Relaxed structures from a DFT study of the aqueous cleavage of the Si-O bond of Si(OH)3-OSi(OH)3 (a cluster model of SiO2) by HF2⁻; 6 further explicit waters

They can include metastable forms and fragments. Learned potentials proposed many of the starting structures.

The reactants' complex (2 F, 19 H, 13 O and 2 Si atoms, charge -1, singlet), relaxed in B3LYP-D4 in a continuum of water:
36
pbc="F F F"
O 0.724 2.257 1.966
Si -0.422 1.266 1.378
O -1.838 2.074 1.323
O -0.52 -0.053 2.366
O -0.005 0.721 -0.089
Si 0.034 0.54 -1.704
O 1.262 -0.478 -2.046
O -1.378 -0.064 -2.262
O 0.197 1.995 -2.425
F 2.79 -0.935 0
F -0.598 -3.136 0.273
O 2.253 3.331 -1.274
O 1.168 -1.987 1.465
O -1.548 -2.709 -2.121
O -2.445 -1.697 1.449
O 3.034 1.578 0.72
O -3.357 0.377 -0.198
H 1.634 2.081 1.612
H -2.527 1.594 0.793
H -1.292 -0.655 2.182
H 1.886 -0.683 -1.296
H -1.46 -1.063 -2.257
H 0.931 2.555 -2.057
H 0.437 -2.509 0.9
H 1.935 4.116 -0.802
H 2.578 2.725 -0.565
H 1.88 -1.54 0.821
H 0.664 -1.25 1.905
H -0.972 -3.139 -2.772
H -1.143 -2.913 -1.235
H -1.819 -2.326 0.998
H -3.015 -2.237 2.016
H 2.986 0.616 0.464
H 3.904 1.706 1.126
H -2.791 0.27 -0.991
H -3.17 -0.427 0.337

The products' complex (2 F, 19 H, 13 O and 2 Si atoms, charge -1, singlet), relaxed in B3LYP-D4 in a continuum of water:
36
pbc="F F F"
O 0.951 0.005 -4.043
Si 0.264 -0.309 -2.584
O -1.302 0.112 -2.654
O 0.416 -1.922 -2.352
O 1.047 0.451 -1.362
Si 0.453 -0.902 1.902
O -0.998 -1.291 1.294
O 1.658 -0.9 0.809
O 0.354 0.496 2.705
F -1.98 2.825 0.415
F 0.917 -2.038 2.95
O 1.952 2.629 1.888
O 2.504 -2.861 -0.965
O -1.236 -3.159 -0.534
O -1.754 1.982 2.814
O -2.554 0.419 -0.357
O 0.462 2.796 -0.46
H 0.963 0.921 -4.357
H -1.8 0.219 -1.785
H 1.239 -2.287 -1.922
H -1.092 -2.044 0.631
H 1.494 -0.354 -0.015
H -0.511 1.028 2.761
H -0.731 -2.754 -1.279
H 1.482 1.838 2.236
H 2.855 2.325 1.711
H 2.352 -3.779 -0.693
H 2.297 -2.318 -0.173
H -2.371 1.36 -0.076
H -2.152 -3.22 -0.847
H -2.565 1.489 3.012
H -1.879 2.34 1.881
H -2.054 -0.13 0.281
H 0.782 1.387 -1.056
H -0.481 2.828 -0.13
H 1.018 2.815 0.354

An intermediate (2 F, 19 H, 13 O and 2 Si atoms, charge -1, singlet), relaxed in B3LYP-D4 in a continuum of water:
36
pbc="F F F"
O 3.036 -0.326 -0.864
Si 1.628 0.485 -0.589
O 1.979 1.591 0.564
O 1.153 1.329 -1.924
O 0.487 -0.554 -0.134
Si -0.068 -2.144 -0.471
O 1.375 -2.54 -1.247
O -1.369 -1.508 -1.368
O -0.272 -2.446 1.176
F -0.677 -3.752 -0.81
F 0.019 3.107 1.3
O -0.342 -0.557 3.028
O 2.313 0.406 3.116
O -1.597 1.43 1.931
O -0.962 3.06 -1.227
O -0.497 -0.049 -3.54
O -2.473 0.863 -0.42
H 2.841 -1.263 -1.072
H 1.253 2.222 0.839
H 0.616 0.825 -2.594
H 1.41 -3.445 -1.59
H -1.996 -2.18 -1.674
H -0.649 -3.314 1.379
H -0.874 2.175 1.696
H 1.407 0.037 3.181
H -0.77 -0.91 3.823
H -0.323 -1.305 2.364
H 2.31 0.845 2.24
H -1.122 0.644 2.369
H -1.976 1.116 1.029
H -0.664 3.233 -0.304
H -0.205 2.561 -1.603
H -0.062 -0.661 -4.152
H -0.871 -0.619 -2.827
H -1.99 1.61 -0.852
H -2.068 0.037 -0.776

An intermediate (2 F, 19 H, 13 O and 2 Si atoms, charge -1, singlet), relaxed in B3LYP-D4 in a continuum of water:
36
pbc="F F F"
O 3.163 -0.554 -0.946
Si 1.786 0.217 -0.545
O 2.08 1.06 0.805
O 1.191 1.173 -1.72
O 0.634 -0.964 -0.254
Si 0.424 -2.864 -0.473
O 0.315 -3.01 1.166
O 1.922 -2.864 -1.213
O -0.902 -2.442 -1.404
F 0.186 -4.522 -0.711
F 0.524 2.858 1.594
O 1.083 -0.885 2.837
O -2.442 1.649 -1.16
O -0.854 1.149 2.928
O -0.908 3.717 -0.388
O -0.965 0.005 -2.833
O -1.535 -0.154 0.662
H 2.989 -1.503 -1.159
H 1.457 1.809 1.098
H 0.425 0.783 -2.229
H 0.546 -2.224 1.716
H 2.233 -3.734 -1.505
H -1.392 -3.198 -1.758
H -1.476 1.555 3.549
H 0.328 -0.292 3.037
H 1.642 -0.32 2.27
H -1.912 2.456 -0.909
H -3.369 1.928 -1.196
H -0.351 1.895 2.486
H -1.388 0.332 1.512
H -0.284 3.949 -1.093
H -0.338 3.396 0.368
H -1.609 0.556 -2.334
H -0.973 -0.864 -2.373
H -1.943 0.496 0.037
H -0.287 -0.59 0.138
